Relaxed structures: R-3m SnSb2Te4(0001) on F-43m BP(110)

6 cells of SnSb2Te4(0001) on 7 of BP(110), with [1-210] along [001]; the film is strained by +4.5% and −0.5% in the plane and −2.5% along its normal. The learned potential PET-MAD placed the film on the substrate, for up to three pairs of terminations. DFT then relaxed up to 6 Å on each side of the interface, with the rest of the substrate held and the rest of the film rigid, and the same atoms of each slab alone.

The interface (98 B, 98 P, 24 Sb, 12 Sn and 48 Te atoms), relaxed in r2SCAN+rVV10:
280
Lattice="0 4.527 0 -22.4073 0 0 0 0 61.44" pbc="T T F"
P -19.206 1.087 6.815
P -16.005 1.087 6.815
P -12.804 1.087 6.815
P -9.603 1.087 6.815
P -6.402 1.087 6.815
P -3.201 1.087 6.815
P 0 1.087 6.815
B -20.806 2.029 7.286
B -17.605 2.029 7.286
B -14.404 2.029 7.286
B -11.203 2.029 7.286
B -8.002 2.029 7.286
B -4.801 2.029 7.286
B -1.6 2.029 7.286
B -19.206 0.004 8.533
B -16.005 0.004 8.533
B -12.804 0.004 8.533
B -9.603 0.004 8.533
B -6.402 0.004 8.533
B -3.201 0.004 8.533
B 0 0.004 8.533
P -20.807 3.427 8.556
P -17.605 3.427 8.556
P -14.405 3.427 8.556
P -11.204 3.427 8.556
P -8.002 3.427 8.556
P -4.801 3.427 8.556
P -1.6 3.427 8.556
P -19.206 1.128 10.153
P -16.004 1.128 10.153
P -12.803 1.128 10.153
P -9.602 1.128 10.153
P -6.401 1.128 10.153
P -3.2 1.128 10.153
P 0.001 1.128 10.153
B -20.806 2.262 10.166
B -17.605 2.262 10.166
B -14.404 2.262 10.166
B -11.203 2.262 10.166
B -8.002 2.262 10.166
B -4.801 2.262 10.166
B -1.6 2.262 10.166
B -19.206 0 11.76
B -16.005 0 11.76
B -12.804 0 11.76
B -9.603 0 11.76
B -6.402 0 11.76
B -3.201 0 11.76
B 0 0 11.76
P -20.807 3.395 11.76
P -17.606 3.395 11.76
P -14.405 3.395 11.76
P -11.204 3.395 11.76
P -8.003 3.395 11.76
P -4.802 3.395 11.76
P -1.601 3.395 11.76
P -19.206 1.132 13.36
P -16.005 1.132 13.36
P -12.804 1.132 13.36
P -9.603 1.132 13.36
P -6.402 1.132 13.36
P -3.201 1.132 13.36
P 0 1.132 13.36
B -20.807 2.264 13.36
B -17.606 2.264 13.36
B -14.405 2.264 13.36
B -11.204 2.264 13.36
B -8.003 2.264 13.36
B -4.802 2.264 13.36
B -1.601 2.264 13.36
B -19.206 0 14.961
B -16.005 0 14.961
B -12.804 0 14.961
B -9.603 0 14.961
B -6.402 0 14.961
B -3.201 0 14.961
B 0 0 14.961
P -20.807 3.395 14.961
P -17.606 3.395 14.961
P -14.405 3.395 14.961
P -11.204 3.395 14.961
P -8.003 3.395 14.961
P -4.802 3.395 14.961
P -1.601 3.395 14.961
P -19.206 1.132 16.561
P -16.005 1.132 16.561
P -12.804 1.132 16.561
P -9.603 1.132 16.561
P -6.402 1.132 16.561
P -3.201 1.132 16.561
P 0 1.132 16.561
B -20.807 2.264 16.561
B -17.606 2.264 16.561
B -14.405 2.264 16.561
B -11.204 2.264 16.561
B -8.003 2.264 16.561
B -4.802 2.264 16.561
B -1.601 2.264 16.561
B -19.206 0 18.162
B -16.005 0 18.162
B -12.804 0 18.162
B -9.603 0 18.162
B -6.402 0 18.162
B -3.201 0 18.162
B 0 0 18.162
P -20.807 3.395 18.162
P -17.606 3.395 18.162
P -14.405 3.395 18.162
P -11.204 3.395 18.162
P -8.003 3.395 18.162
P -4.802 3.395 18.162
P -1.601 3.395 18.162
P -19.206 1.132 19.762
P -16.005 1.132 19.762
P -12.804 1.132 19.762
P -9.603 1.132 19.762
P -6.402 1.132 19.762
P -3.201 1.132 19.762
P 0 1.132 19.762
B -20.807 2.264 19.762
B -17.606 2.264 19.762
B -14.405 2.264 19.762
B -11.204 2.264 19.762
B -8.003 2.264 19.762
B -4.802 2.264 19.762
B -1.601 2.264 19.762
B -19.206 0 21.363
B -16.005 0 21.363
B -12.804 0 21.363
B -9.603 0 21.363
B -6.402 0 21.363
B -3.201 0 21.363
B 0 0 21.363
P -20.807 3.395 21.363
P -17.606 3.395 21.363
P -14.405 3.395 21.363
P -11.204 3.395 21.363
P -8.003 3.395 21.363
P -4.802 3.395 21.363
P -1.601 3.395 21.363
B -4.804 2.258 22.946
B -1.594 2.259 22.943
P -22.402 1.132 22.952
P -19.207 1.135 22.956
P -16.006 1.136 22.972
P -12.804 1.134 22.98
P -9.607 1.133 22.99
P -6.409 1.132 22.957
P -3.197 1.136 22.95
B -20.805 2.264 22.956
B -17.607 2.267 22.959
B -14.405 2.271 22.971
B -11.203 2.274 22.996
B -8.01 2.268 22.986
P -4.795 3.392 24.53
P -1.589 3.387 24.531
B -22.399 4.522 24.542
B -6.402 4.524 24.548
B -3.191 4.501 24.524
B -19.215 0.002 24.55
B -16.016 0.002 24.579
B -12.812 0.01 24.597
B -9.602 0.02 24.624
P -20.808 3.394 24.554
P -17.613 3.399 24.558
P -14.418 3.399 24.58
P -11.205 3.41 24.627
P -8.005 3.407 24.607
P -22.396 1.133 26.139
P -6.372 1.149 26.125
P -3.182 1.133 26.125
P -19.227 1.153 26.14
B -4.774 2.23 26.084
B -1.587 2.225 26.093
B -17.628 2.263 26.145
P -16.035 1.134 26.194
P -12.838 1.163 26.197
B -20.822 2.288 26.164
B -14.444 2.272 26.178
B -7.968 2.274 26.238
P -9.589 1.164 26.255
B -11.215 2.271 26.261
B -3.181 4.261 27.412
B -6.289 4.517 27.63
P -4.774 3.304 27.711
P -1.58 3.319 27.719
B -19.237 4.481 27.654
B -16.055 4.451 27.747
B -12.887 4.506 27.715
B -0.039 4.481 27.659
P -14.453 3.339 27.816
P -20.834 3.4 27.812
P -17.66 3.356 27.763
P -7.913 3.475 27.837
B -9.576 4.526 27.829
P -11.234 3.469 27.851
Te -5.611 0.936 29.616
Te -0.819 1.101 29.601
Te -19.169 1.314 29.556
Te -13.21 0.903 29.781
Te -16.274 1.061 29.824
Te -9.468 0.866 29.981
Sb -7.362 3.096 30.44
Sb -11.432 3.094 30.5
Sb -22.397 3.346 31.33
Sb -19.621 3.698 31.507
Sb -15.14 3.486 31.949
Sb -3.603 0.743 32.342
Te -21.042 0.736 33.614
Te -13.609 0.732 33.631
Te -6.07 0.745 33.629
Te -17.244 2.954 33.747
Te -9.86 3.002 33.833
Te -2.378 2.983 33.813
Sn -16.144 0.739 35.526
Sn -8.675 0.739 35.526
Sn -1.205 0.739 35.526
Sn -19.878 3.002 35.526
Sn -12.409 3.002 35.526
Sn -4.94 3.002 35.526
Te -18.642 0.737 37.36
Te -11.173 0.737 37.36
Te -3.704 0.737 37.36
Te -22.377 3 37.36
Te -14.907 3 37.36
Te -7.438 3 37.36
Sb -21.154 0.735 39.3
Sb -13.685 0.735 39.3
Sb -6.216 0.735 39.3
Sb -17.42 2.999 39.3
Sb -9.951 2.999 39.3
Sb -2.482 2.999 39.3
Te -16.194 0.735 40.909
Te -8.724 0.735 40.909
Te -1.255 0.735 40.909
Te -19.928 2.998 40.909
Te -12.459 2.998 40.909
Te -4.99 2.998 40.909
Te -18.576 0.735 43.893
Te -11.107 0.735 43.893
Te -3.638 0.735 43.893
Te -22.31 2.999 43.893
Te -14.841 2.999 43.893
Te -7.372 2.999 43.893
Sb -21.092 0.743 45.506
Sb -13.623 0.743 45.506
Sb -6.154 0.743 45.506
Sb -17.357 3.007 45.506
Sb -9.888 3.007 45.506
Sb -2.419 3.007 45.506
Te -16.127 0.736 47.445
Te -8.658 0.736 47.445
Te -1.189 0.736 47.445
Te -19.862 2.999 47.445
Te -12.393 2.999 47.445
Te -4.924 2.999 47.445
Sn -18.633 0.739 49.28
Sn -11.164 0.739 49.28
Sn -3.695 0.739 49.28
Sn -22.368 3.002 49.28
Sn -14.899 3.002 49.28
Sn -7.43 3.002 49.28
Te -21.204 0.736 51.098
Te -13.735 0.736 51.098
Te -6.266 0.736 51.098
Te -17.47 3 51.098
Te -10.001 3 51.098
Te -2.532 3 51.098
Sb -16.273 0.739 53.045
Sb -8.804 0.739 53.045
Sb -1.335 0.739 53.045
Sb -20.008 3.002 53.045
Sb -12.539 3.002 53.045
Sb -5.07 3.002 53.045
Te -18.8 0.732 54.66
Te -11.331 0.732 54.66
Te -3.862 0.732 54.66
Te -15.066 2.996 54.66
Te -7.597 2.996 54.66
Te -0.128 2.996 54.66

The strained slab of R-3m SnSb2Te4(0001) alone (24 Sb, 12 Sn and 48 Te atoms), relaxed in r2SCAN+rVV10:
84
Lattice="0 4.527 0 -22.4073 0 0 0 0 38.4" pbc="T T F"
Te -15.992 0.827 6.913
Te -8.523 0.826 6.915
Te -1.054 0.826 6.915
Te -19.726 3.09 6.913
Te -12.258 3.09 6.913
Te -4.788 3.09 6.913
Sb -18.491 0.83 8.537
Sb -11.022 0.828 8.537
Sb -3.553 0.828 8.537
Sb -22.225 3.091 8.537
Sb -14.756 3.093 8.537
Sb -7.287 3.093 8.537
Te -21.062 0.827 10.465
Te -13.592 0.826 10.466
Te -6.123 0.826 10.465
Te -17.327 3.09 10.465
Te -9.858 3.09 10.465
Te -2.389 3.09 10.465
Sn -16.136 0.827 12.329
Sn -8.667 0.827 12.329
Sn -1.198 0.827 12.329
Sn -19.87 3.091 12.329
Sn -12.401 3.091 12.329
Sn -4.932 3.091 12.329
Te -18.634 0.825 14.163
Te -11.165 0.825 14.163
Te -3.696 0.825 14.163
Te -22.369 3.089 14.163
Te -14.899 3.089 14.163
Te -7.43 3.089 14.163
Sb -21.147 0.824 16.103
Sb -13.678 0.824 16.103
Sb -6.209 0.824 16.103
Sb -17.412 3.087 16.103
Sb -9.943 3.087 16.103
Sb -2.474 3.087 16.103
Te -16.186 0.823 17.712
Te -8.716 0.823 17.712
Te -1.248 0.823 17.712
Te -19.92 3.087 17.712
Te -12.451 3.087 17.712
Te -4.982 3.087 17.712
Te -18.568 0.824 20.696
Te -11.099 0.824 20.696
Te -3.63 0.824 20.696
Te -22.302 3.087 20.696
Te -14.834 3.087 20.696
Te -7.364 3.087 20.696
Sb -21.084 0.832 22.309
Sb -13.615 0.832 22.309
Sb -6.146 0.832 22.309
Sb -17.349 3.095 22.309
Sb -9.88 3.095 22.309
Sb -2.411 3.095 22.309
Te -16.119 0.824 24.248
Te -8.65 0.824 24.248
Te -1.181 0.824 24.248
Te -19.854 3.088 24.248
Te -12.385 3.088 24.248
Te -4.916 3.088 24.248
Sn -18.625 0.827 26.083
Sn -11.156 0.827 26.083
Sn -3.687 0.827 26.083
Sn -22.36 3.091 26.083
Sn -14.891 3.091 26.083
Sn -7.422 3.091 26.083
Te -21.197 0.825 27.901
Te -13.727 0.825 27.901
Te -6.258 0.825 27.901
Te -17.462 3.088 27.901
Te -9.993 3.088 27.901
Te -2.524 3.088 27.901
Sb -16.265 0.827 29.848
Sb -8.796 0.827 29.848
Sb -1.327 0.827 29.848
Sb -20 3.091 29.848
Sb -12.531 3.091 29.848
Sb -5.062 3.091 29.848
Te -18.792 0.821 31.463
Te -11.323 0.821 31.463
Te -3.854 0.821 31.463
Te -15.058 3.085 31.463
Te -7.589 3.085 31.463
Te -0.12 3.085 31.463
